Relaxed surfaces of FeNiAs (P4/nmm)

Miller indices refer to the conventional cell with roughly a = 3.6 Å, c = 5.8 Å. A slab's termination, or an adsorbate's site, needn't be the most stable one. Unless it was free, the lattice is the bulk crystal's, which may come from another functional.

A (001) slab (4 As, 4 Fe and 4 Ni atoms, net moment 12 μB), relaxed in r2SCAN with the first 4 atoms held:
12
Lattice="3.5645 0 0 0 3.5645 0 0 0 24.0088" pbc="T T F"
As 0.891 0.891 10.785
Ni 2.673 2.673 10.845
Ni 0.891 0.891 13.163
As 2.673 2.673 13.224
As 2.673 2.673 7.026
Ni 0.891 0.891 7.162
Fe 2.673 0.891 8.95
Fe 0.891 2.673 8.95
Fe 2.673 0.891 15.059
Fe 0.891 2.673 15.059
Ni 2.673 2.673 16.847
As 0.891 0.891 16.983

A (102) slab (20 As, 20 Fe and 20 Ni atoms, net moment 57 μB), relaxed in r2SCAN:
60
Lattice="7.129 0 0 0 9.3783 0 0 0 25.0238" pbc="T T F"
As 0.917 1.97 7.1
As 4.457 1.977 7.102
As 6.26 5.744 7.069
Fe 1.039 4.351 7.392
Fe 4.331 4.368 7.361
Ni 2.697 0.705 8.21
Ni 6.239 0.881 8.223
Fe 2.704 3.099 8.548
Fe 6.232 3.493 8.544
As 2.687 5.719 8.486
Ni 0.527 6.511 8.749
Ni 4.843 6.526 8.708
As 0.854 8.758 9.218
As 4.515 8.762 9.239
Fe 0.846 1.928 9.649
Fe 4.528 1.931 9.705
Ni 1.169 4.455 10.001
Ni 4.212 4.493 10.01
Ni 2.708 7.201 10.376
Ni 6.225 7.378 10.555
Fe 2.694 0.493 10.696
Fe 6.24 0.555 10.804
As 6.263 3.169 11.028
As 2.702 2.969 11.09
As 0.832 6.061 11.642
As 4.506 6.109 11.655
Fe 0.921 8.556 11.827
Fe 4.44 8.594 11.903
Ni 0.941 1.713 12.172
Ni 4.42 1.716 12.348
Ni 2.71 4.745 12.623
Ni 6.189 4.748 12.798
Fe 2.691 7.245 13.067
Fe 6.209 7.283 13.144
As 2.624 0.352 13.316
As 6.298 0.4 13.329
As 0.867 3.292 13.943
As 4.428 3.492 13.88
Fe 0.89 5.906 14.167
Fe 4.436 5.968 14.275
Ni 0.906 8.461 14.416
Ni 4.423 8.638 14.594
Ni 2.919 1.969 14.961
Ni 5.962 2.006 14.969
Fe 2.602 4.53 15.265
Fe 6.285 4.533 15.321
As 2.616 7.078 15.732
As 6.276 7.082 15.752
Ni 6.603 9.328 16.222
Ni 2.287 9.313 16.263
Fe 0.898 2.968 16.427
Fe 4.426 3.362 16.423
As 4.443 0.742 16.485
Ni 0.891 5.58 16.747
Ni 4.433 5.756 16.76
Fe 2.799 2.093 17.609
Fe 6.091 2.111 17.578
As 0.87 0.717 17.901
As 2.673 4.485 17.868
As 6.213 4.491 17.871
